Relaxed surfaces of ZrSnPt6 (Fm-3m)

Miller indices refer to the conventional cell with roughly a = 8.0 Å. A slab's termination, or an adsorbate's site, needn't be the most stable one. Unless it was free, the lattice is the bulk crystal's, which may come from another functional.

A (111) slab (12 Pt, 2 Sn and 2 Zr atoms), relaxed in RPBE with the first 8 atoms held:
16
Lattice="5.768 0 0 -2.884 4.9952 0 0 0 22.0643" pbc="T T F"
Sn 2.884 1.665 6.095
Pt 0 1.7 6.323
Pt -1.411 4.145 6.323
Pt 1.411 4.145 6.323
Pt 1.442 0.833 8.605
Pt 4.326 0.833 8.605
Zr 0 3.33 8.605
Pt 2.884 3.33 8.605
Sn 0 0 10.992
Pt 2.884 0.01 10.964
Pt 1.451 2.493 10.964
Pt 4.317 2.493 10.964
Pt 0 1.638 13.298
Zr 2.884 1.665 13.278
Pt -1.465 4.176 13.298
Pt 1.465 4.176 13.298

A (111) slab (12 Pt, 2 Sn and 2 Zr atoms), relaxed in RPBE with the first 8 atoms held:
16
Lattice="5.768 0 0 -2.884 4.9952 0 0 0 22.0643" pbc="T T F"
Pt 0 1.634 6.278
Zr 2.884 1.665 6.294
Pt -1.469 4.178 6.278
Pt 1.469 4.178 6.278
Sn 0 0 8.605
Pt 2.884 0 8.605
Pt -1.442 2.498 8.605
Pt 1.442 2.498 8.605
Pt 1.445 0.834 10.94
Pt 4.323 0.834 10.94
Pt 2.884 3.327 10.94
Zr 0 3.33 11.063
Pt 0 1.69 13.269
Pt -1.421 4.15 13.269
Pt 1.421 4.15 13.269
Sn 2.884 1.665 13.46

A (111) slab with O added as an adsorbate (1 O, 36 Pt, 6 Sn and 6 Zr atoms), relaxed in RPBE with the first 24 atoms held:
49
Lattice="0 9.9904 0 -8.652 4.9952 0 0 0 22.0643" pbc="T T F"
Sn -2.884 1.665 6.095
Sn -5.768 6.66 6.095
Sn 0 6.66 6.095
Pt 0 1.7 6.323
Pt -7.179 4.145 6.323
Pt -4.357 4.145 6.323
Pt -1.411 4.145 6.323
Pt -2.884 6.696 6.323
Pt -7.241 9.14 6.323
Pt -4.295 9.14 6.323
Pt -1.473 9.14 6.323
Pt -5.768 11.691 6.323
Pt -1.442 0.833 8.605
Zr -5.768 3.33 8.605
Pt -2.884 3.33 8.605
Zr 0 3.33 8.605
Pt -7.21 5.828 8.605
Pt -4.326 5.828 8.605
Pt -1.442 5.828 8.605
Pt -5.768 8.325 8.605
Zr -2.884 8.325 8.605
Pt 0 8.325 8.605
Pt -7.21 10.823 8.605
Pt -4.326 10.823 8.605
Pt -4.309 2.517 10.95
Pt -1.441 2.509 10.943
Pt -5.768 4.991 10.924
Pt -1.443 7.505 10.942
Pt -7.227 12.507 10.95
Sn -8.647 5.02 10.984
Sn -2.89 5.02 10.984
Pt -7.183 7.496 10.967
Pt -4.354 7.496 10.967
Pt -8.602 10.014 10.987
Sn -5.768 9.988 11.016
Pt -2.933 10.014 10.987
Zr -2.879 1.706 13.286
Pt -0.037 1.669 13.277
Pt -7.225 4.22 13.298
Pt -4.311 4.221 13.297
Pt -1.501 4.197 13.27
Pt -2.847 6.665 13.277
Zr -0.008 6.701 13.286
Pt -1.383 9.191 13.272
Pt -7.319 9.272 13.333
Pt -4.217 9.273 13.335
Pt -5.767 11.715 13.256
Zr -5.77 6.705 13.426
O -5.77 8.294 14.586

A (111) slab with O added as an adsorbate (1 O, 36 Pt, 6 Sn and 6 Zr atoms), relaxed in RPBE with the first 24 atoms held:
49
Lattice="0 9.9904 0 -8.652 4.9952 0 0 0 22.0643" pbc="T T F"
Sn -2.884 1.665 6.095
Sn -5.768 6.66 6.095
Sn 0 6.66 6.095
Pt 0 1.7 6.323
Pt -7.179 4.145 6.323
Pt -4.357 4.145 6.323
Pt -1.411 4.145 6.323
Pt -2.884 6.696 6.323
Pt -7.241 9.14 6.323
Pt -4.295 9.14 6.323
Pt -1.473 9.14 6.323
Pt -5.768 11.691 6.323
Pt -1.442 0.833 8.605
Zr -5.768 3.33 8.605
Pt -2.884 3.33 8.605
Zr 0 3.33 8.605
Pt -7.21 5.828 8.605
Pt -4.326 5.828 8.605
Pt -1.442 5.828 8.605
Pt -5.768 8.325 8.605
Zr -2.884 8.325 8.605
Pt 0 8.325 8.605
Pt -7.21 10.823 8.605
Pt -4.326 10.823 8.605
Pt -1.466 2.516 10.948
Pt -5.768 4.998 10.935
Pt -0.028 5.007 10.948
Pt -7.207 7.491 10.935
Pt -4.329 7.491 10.935
Pt -1.418 7.511 10.948
Pt -2.856 10.002 10.948
Pt -7.206 12.458 10.948
Pt -4.33 12.458 10.948
Sn -8.625 5.011 11
Sn -2.911 5.011 11
Sn -5.768 9.96 11
Pt -0.042 1.64 13.264
Zr -2.884 1.665 13.292
Pt -4.283 4.139 13.264
Pt -1.456 4.171 13.29
Pt -2.842 6.635 13.264
Zr 0 6.66 13.292
Pt -7.209 9.207 13.264
Pt -4.327 9.207 13.264
Pt -1.428 9.166 13.29
Pt -5.768 11.64 13.29
Pt -7.253 14.129 13.264
Zr -5.768 6.66 14.017
O -5.768 6.66 15.769

A (111) slab with CO added as an adsorbate (1 C, 1 O, 36 Pt, 6 Sn and 6 Zr atoms), relaxed in RPBE with the first 24 atoms held:
50
Lattice="0 9.9904 0 -8.652 4.9952 0 0 0 22.0643" pbc="T T F"
Sn -2.884 1.665 6.095
Sn -5.768 6.66 6.095
Sn 0 6.66 6.095
Pt 0 1.7 6.323
Pt -7.179 4.145 6.323
Pt -4.357 4.145 6.323
Pt -1.411 4.145 6.323
Pt -2.884 6.696 6.323
Pt -7.241 9.14 6.323
Pt -4.295 9.14 6.323
Pt -1.473 9.14 6.323
Pt -5.768 11.691 6.323
Pt -1.442 0.833 8.605
Zr -5.768 3.33 8.605
Pt -2.884 3.33 8.605
Zr 0 3.33 8.605
Pt -7.21 5.828 8.605
Pt -4.326 5.828 8.605
Pt -1.442 5.828 8.605
Pt -5.768 8.325 8.605
Zr -2.884 8.325 8.605
Pt 0 8.325 8.605
Pt -7.21 10.823 8.605
Pt -4.326 10.823 8.605
Sn -0.016 0.014 10.977
Pt -4.308 2.516 10.956
Pt -1.441 2.49 10.971
Pt -5.768 5.028 10.962
Sn -2.868 5.009 10.977
Pt -7.188 7.514 10.986
Pt -4.348 7.514 10.986
Pt -1.443 7.485 10.971
Pt -8.595 10.008 10.991
Sn -5.768 9.997 10.978
Pt -2.941 10.008 10.991
Pt -7.228 12.507 10.956
Pt -5.768 11.672 13.241
Pt 0 1.636 13.313
Zr -2.851 1.7 13.271
Pt -4.286 4.185 13.293
Pt -1.444 4.192 13.299
Zr -5.768 6.561 13.269
Pt -2.884 6.631 13.313
Zr -0.033 6.695 13.271
Pt -1.44 9.187 13.299
Pt -7.25 14.175 13.293
Pt -7.215 9.161 13.429
Pt -4.321 9.161 13.429
C -5.768 9.161 14.869
O -5.768 9.149 16.058

A (111) slab with CO added as an adsorbate (1 C, 1 O, 36 Pt, 6 Sn and 6 Zr atoms), relaxed in RPBE with the first 24 atoms held:
50
Lattice="0 9.9904 0 -8.652 4.9952 0 0 0 22.0643" pbc="T T F"
Sn -2.884 1.665 6.095
Sn -5.768 6.66 6.095
Sn 0 6.66 6.095
Pt 0 1.7 6.323
Pt -7.179 4.145 6.323
Pt -4.357 4.145 6.323
Pt -1.411 4.145 6.323
Pt -2.884 6.696 6.323
Pt -7.241 9.14 6.323
Pt -4.295 9.14 6.323
Pt -1.473 9.14 6.323
Pt -5.768 11.691 6.323
Pt -1.442 0.833 8.605
Zr -5.768 3.33 8.605
Pt -2.884 3.33 8.605
Zr 0 3.33 8.605
Pt -7.21 5.828 8.605
Pt -4.326 5.828 8.605
Pt -1.442 5.828 8.605
Pt -5.768 8.325 8.605
Zr -2.884 8.325 8.605
Pt 0 8.325 8.605
Pt -7.21 10.823 8.605
Pt -4.326 10.823 8.605
Pt -0.013 4.999 10.948
Pt -1.458 7.503 10.945
Pt -7.219 12.498 10.948
Pt -1.445 2.44 10.964
Pt -4.3 2.52 10.958
Pt -5.72 5.026 10.964
Sn -2.88 5.002 10.978
Pt -7.215 7.46 10.958
Sn -5.793 10.005 10.971
Sn -0.004 9.985 10.978
Pt -4.388 7.571 11.053
Pt -2.984 10.006 11.054
Pt -7.168 9.158 13.245
Pt -5.747 11.62 13.245
Zr -2.824 1.699 13.282
Pt -1.428 4.132 13.29
Pt -7.176 4.167 13.29
Pt -4.266 4.151 13.319
Pt -8.611 6.615 13.319
Zr -5.767 6.592 13.282
Pt -2.814 6.57 13.278
Pt -1.328 9.144 13.278
Zr -8.633 11.646 13.255
Pt -4.181 9.074 13.549
C -4.373 9.179 15.393
O -4.472 9.233 16.548
